Relaxed crystal structures

Mg3SiPN5 (P63mc), relaxed in r2SCAN+rVV10:
{"group": "P6_3mc", "cell": {"a": 5.575, "c": 9.779}, "sites": [["Mg", "6c", 0.1632, 0.8368, 0], ["Si", "2b", "1/3", "2/3", 0.2826], ["P", "2a", 0, 0, 0.2793], ["N", "2a", 0, 0, 0.1205], ["N", "2b", "1/3", "2/3", 0.1076], ["N", "6c", 0.1605, 0.8395, 0.3532]]}

Mg3SiPN5 (Pna21), relaxed in r2SCAN+rVV10:
{"group": "Pna2_1", "cell": {"a": 5.438, "b": 16.17, "c": 4.862}, "sites": [["Mg", "4a", 0.8262, 0.0003, 0.9878], ["Mg", "4a", 0.3391, 0.1006, 0.987], ["Mg", "4a", 0.1647, 0.2023, 0.49], ["Si", "4a", 0.8216, 0.2007, 0.0028], ["P", "4a", 0.6711, 0.1013, 0.4997], ["N", "4a", 0.8093, 0.1844, 0.3586], ["N", "4a", 0.7029, 0.1139, 0.8421], ["N", "4a", 0.3815, 0.1034, 0.4212], ["N", "4a", 0.8057, 0.0157, 0.4162], ["N", "4a", 0.1353, 0.2137, 0.922]]}

Mg3SiPN5 (P21), relaxed in r2SCAN+rVV10:
{"group": "P2_1", "cell": {"a": 5.21, "b": 5.074, "c": 8.529, "beta": 107.87}, "sites": [["Mg", "2a", 0.631, 0.994, 0.0911], ["Mg", "2a", 0.2429, 0.99, 0.3006], ["Mg", "2a", 0.8253, 0.9922, 0.5054], ["Si", "2a", 0.0149, 0.0004, 0.8998], ["P", "2a", 0.4146, 0.014, 0.7025], ["N", "2a", 0.0108, 0.3412, 0.9261], ["N", "2a", 0.4072, 0.3306, 0.7058], ["N", "2a", 0.678, 0.4029, 0.1323], ["N", "2a", 0.2622, 0.4081, 0.2705], ["N", "2a", 0.7804, 0.3946, 0.468]]}

Mg3SiPN5 (P21), relaxed in r2SCAN+rVV10:
{"group": "P2_1", "cell": {"a": 5.673, "b": 4.863, "c": 8.302, "beta": 110.68}, "sites": [["Mg", "2a", 0.3348, 0.9875, 0.0021], ["Mg", "2a", 0.5364, 0.98, 0.3999], ["Mg", "2a", 0.1307, 0.9813, 0.6022], ["Si", "2a", 0.9444, -0.0022, 0.1943], ["P", "2a", 0.7442, 0.0005, 0.8038], ["N", "2a", 0.9896, 0.3568, 0.1938], ["N", "2a", 0.7774, 0.3401, 0.8032], ["N", "2a", 0.302, 0.4245, 0.0092], ["N", "2a", 0.4919, 0.4069, 0.3602], ["N", "2a", 0.1362, 0.4082, 0.6374]]}

Mg3SiPN5 (P21), relaxed in r2SCAN+rVV10:
{"group": "P2_1", "cell": {"a": 5.443, "b": 4.857, "c": 16.174, "beta": 90.01}, "sites": [["P", "2a", 0.082, -0.0075, 0.0488], ["P", "2a", 0.4205, 0.5, 0.2529], ["Si", "2a", 0.5711, 0.0031, 0.352], ["Si", "2a", 0.0687, 0.0086, 0.4496], ["Mg", "2a", 0.4155, 0.4865, 0.0522], ["Mg", "2a", 0.5761, 0.9877, 0.1517], ["Mg", "2a", 0.9247, 0.4858, 0.1486], ["Mg", "2a", 0.0883, 0.9874, 0.2508], ["Mg", "2a", 0.913, 0.4917, 0.3509], ["Mg", "2a", 0.4103, 0.4882, 0.4507], ["N", "2a", 0.0561, 0.341, 0.0332], ["N", "2a", 0.3691, 0.9164, 0.0486], ["N", "2a", 0.5595, 0.4153, 0.1684], ["N", "2a", 0.9432, 0.9188, 0.1342], ["N", "2a", 0.4507, 0.8429, 0.2654], ["N", "2a", 0.1313, 0.4216, 0.2524], ["N", "2a", 0.5552, 0.36, 0.337], ["N", "2a", 0.8844, 0.9213, 0.3635], ["N", "2a", 0.0507, 0.3616, 0.4623], ["N", "2a", 0.3862, 0.9239, 0.4386]]}

Mg3SiPN5 (P21/c), relaxed in r2SCAN+rVV10:
{"group": "P2_1/a", "cell": {"a": 5.456, "b": 16.289, "c": 4.814, "beta": 90.21}, "sites": [["Mg", "4e", 0.8252, 0.0001, 0.7675], ["Mg", "4e", 0.3397, 0.1015, 0.7798], ["Mg", "4e", 0.1645, 0.2028, 0.2917], ["Si", "4e", 0.8221, 0.2009, 0.8075], ["P", "4e", 0.671, 0.1018, 0.3045], ["N", "4e", 0.8096, 0.1842, 0.165], ["N", "4e", 0.7037, 0.1146, 0.649], ["N", "4e", 0.3812, 0.1047, 0.2304], ["N", "4e", 0.8031, 0.016, 0.2259], ["N", "4e", 0.1349, 0.2141, 0.7276]]}

Mg3SiPN5 (P212121), relaxed in r2SCAN+rVV10:
{"group": "P2_12_12_1", "cell": {"a": 5.469, "b": 16.239, "c": 4.835}, "sites": [["Mg", "4a", 0.0764, 0.0005, 0.0408], ["Mg", "4a", 0.5911, 0.1004, 0.0378], ["Mg", "4a", 0.4154, 0.2008, 0.5197], ["Si", "4a", 0.0735, 0.2, 0.0563], ["P", "4a", 0.9222, 0.1006, 0.5546], ["N", "4a", 0.0609, 0.1825, 0.4145], ["N", "4a", 0.9524, 0.1142, 0.8976], ["N", "4a", 0.634, 0.1023, 0.4762], ["N", "4a", 0.0565, 0.0152, 0.4729], ["N", "4a", 0.3878, 0.2126, -0.0105]]}

Mg3SiPN5 (P1), relaxed in r2SCAN+rVV10:
{"group": "P1", "cell": {"a": 5.691, "b": 4.843, "c": 8.165, "alpha": 89.95, "beta": 108.61, "gamma": 89.99}, "sites": [["Mg", "1a", 0.333, 0.985, 0], ["Si", "1a", 0.9546, -0.0023, 0.2175], ["Mg", "1a", 0.5335, 0.9813, 0.392], ["P", "1a", 0.147, -0.0015, 0.6096], ["Mg", "1a", 0.7375, 0.9814, 0.8131], ["Mg", "1a", 0.6769, 0.4817, 0.0221], ["P", "1a", 0.2595, 0.5006, 0.1976], ["Mg", "1a", 0.8788, 0.4858, 0.4149], ["Mg", "1a", 0.4611, 0.4805, 0.6001], ["Si", "1a", 0.0548, 0.495, 0.8062], ["N", "1a", 0.2911, 0.4198, 0.0056], ["N", "1a", 1.0081, 0.3554, 0.219], ["N", "1a", 0.5072, 0.4159, 0.3532], ["N", "1a", 0.1372, 0.3384, 0.6392], ["N", "1a", 0.7674, 0.4146, 0.804], ["N", "1a", 0.6958, 0.9154, 0.0562], ["N", "1a", 0.2199, 0.8395, 0.1991], ["N", "1a", 0.9202, 0.922, 0.4236], ["N", "1a", 0.4176, 0.9144, 0.6041], ["N", "1a", 0.0739, 0.8532, 0.7703]]}
